Relaxed structures from a DFT study of these cases:
- an inhibitor layer of ethanol (bound by EtOH → C2H5O* + ½ H2) on bare Co(0001)
- a full inhibitor layer of ethanol (bound by EtOH → C2H5O* + ½ H2) on bare Co(0001)

They can include metastable forms and reference structures, such as a clean host or a free molecule. Learned potentials proposed many of the starting structures, and made any amorphous part.

A slab (C14Co112H35O7, net moment 202.5 μB), relaxed in r2SCAN+rVV10 with the first 56 atoms held:
168
Lattice="13.0347 0 0 -6.5174 11.2884 0 0 0 22.5" pbc="T T F"
Co 3.724 0.537 6
Co 10.242 0.537 6
Co -0.466 1.344 6
Co 6.052 1.344 6
Co 1.862 2.15 6
Co 8.38 2.15 6
Co 4.19 2.957 6
Co 10.707 2.957 6
Co 0 3.763 6
Co 6.517 3.763 6
Co 2.328 4.569 6
Co 8.845 4.569 6
Co -1.862 5.375 6
Co 4.655 5.375 6
Co 0.465 6.182 6
Co 6.983 6.182 6
Co -3.724 6.988 6
Co 2.793 6.988 6
Co -1.397 7.794 6
Co 5.121 7.794 6
Co 0.931 8.601 6
Co 7.448 8.601 6
Co -3.259 9.407 6
Co 3.259 9.407 6
Co -0.931 10.213 6
Co 5.586 10.213 6
Co -5.121 11.02 6
Co 1.397 11.02 6
Co 5.121 0.269 8.001
Co 11.638 0.269 8.001
Co 0.931 1.075 8.001
Co 7.448 1.075 8.001
Co 3.259 1.881 8.001
Co 9.776 1.881 8.001
Co -0.931 2.688 8.001
Co 5.586 2.688 8.001
Co 1.397 3.494 8.001
Co 7.914 3.494 8.001
Co 3.724 4.3 8.001
Co 10.242 4.3 8.001
Co -0.465 5.107 8.001
Co 6.052 5.107 8.001
Co 1.862 5.913 8.001
Co 8.38 5.913 8.001
Co -2.328 6.719 8.001
Co 4.19 6.719 8.001
Co 0 7.526 8.001
Co 6.517 7.526 8.001
Co -4.19 8.332 8.001
Co 2.328 8.332 8.001
Co -1.862 9.138 8.001
Co 4.655 9.138 8.001
Co 0.466 9.945 8.001
Co 6.983 9.945 8.001
Co -3.724 10.751 8.001
Co 2.793 10.751 8.001
Co 3.716 0.558 10.04
Co -0.45 1.341 10.049
Co 6.062 1.357 10.011
Co 6.533 3.791 10.038
Co 0.454 6.208 10.032
Co -3.706 6.991 10.039
Co 2.817 6.993 10.041
Co -3.231 9.435 10.044
Co 1.411 11.022 10.044
Co 10.258 0.554 10.065
Co 1.868 2.156 10.11
Co 8.401 2.153 10.051
Co 4.2 2.968 10.082
Co 10.72 2.966 10.062
Co 0.028 3.782 10.05
Co 2.347 4.563 10.073
Co 8.868 4.581 10.056
Co -1.848 5.379 10.061
Co 4.67 5.387 10.053
Co 6.99 6.19 10.061
Co -1.39 7.809 10.1
Co 5.141 7.796 10.11
Co 0.95 8.613 10.079
Co 7.457 8.605 10.05
Co 3.285 9.434 10.075
Co -0.915 10.221 10.078
Co 5.592 10.221 10.064
Co -5.105 11.024 10.061
Co 5.107 0.324 11.932
Co 7.409 1.08 11.945
Co -0.884 2.696 11.931
Co 5.644 2.701 11.944
Co 7.93 3.475 11.939
Co 1.817 5.923 11.907
Co -4.128 8.35 11.916
Co 11.639 0.261 12.015
Co 0.886 1.106 12.028
Co 3.306 1.91 12.049
Co 9.761 1.937 12.046
Co 10.22 4.267 12.038
Co -0.416 5.112 12.036
Co 8.397 5.909 11.981
Co -2.363 6.759 12.018
Co 0.048 7.559 12.048
Co 2.384 8.335 11.991
Co 6.961 9.913 12.011
Co 2.718 10.753 12.022
Co 1.396 3.508 12.12
Co 3.74 4.322 12.079
Co 6.019 5.067 12.05
Co 4.148 6.692 12.056
Co 6.57 7.577 12.053
Co 4.689 9.117 12.06
Co -1.851 9.163 12.093
Co 0.472 9.973 12.077
Co -3.664 10.762 12.053
O 10.235 0.527 13.383
O -1.859 5.406 13.378
O 7.037 6.147 13.391
O -5.14 11.019 13.383
O 2.839 3.2 13.466
O 3.7 8.087 13.463
O -0.444 8.878 13.474
H 1.747 6.719 14.657
C 10.285 0.548 14.803
H 7.927 4.958 14.799
C -1.812 5.447 14.798
C 7.392 5.915 14.75
C 3.318 8.172 14.83
C -5.325 10.997 14.794
C 2.991 3.094 14.881
C -0.431 9.003 14.895
H 2.649 9.035 14.945
H 6.639 9.135 14.853
H 8.193 0.124 15.045
H 0.308 0.314 15.027
H 8.578 1.84 15.03
H -1.143 3.421 14.951
H -4.644 8.974 15.016
H -2.245 10.146 15.007
H 11.021 1.301 15.105
H 3.399 2.102 15.105
H 10.142 3.621 15.112
H -0.867 5.92 15.092
H 8.083 6.708 15.06
H 4.127 10.858 15.145
H 0.944 2.568 15.247
H 3.733 3.834 15.199
H 3.303 6.048 15.154
H -2.634 6.081 15.151
H -2.474 8.4 15.151
H 0.223 9.842 15.158
H 2.063 0.185 15.26
H 1.272 4.302 15.329
H 5.492 5.096 15.292
C 2.633 6.901 15.275
H 0.007 8.09 15.315
C -5.504 9.584 15.3
C 8.924 0.864 15.38
C -1.925 4.056 15.373
H 4.217 8.364 15.43
C -1.823 9.231 15.432
C 1.669 3.315 15.575
C 6.168 5.884 15.631
H 5.641 6.837 15.586
H 2.328 6.97 16.323
H 7.433 9.575 16.389
H 8.959 0.865 16.472
H -1.821 4.073 16.461
H -1.806 9.316 16.522
H 1.787 3.24 16.66
H 6.45 5.686 16.669
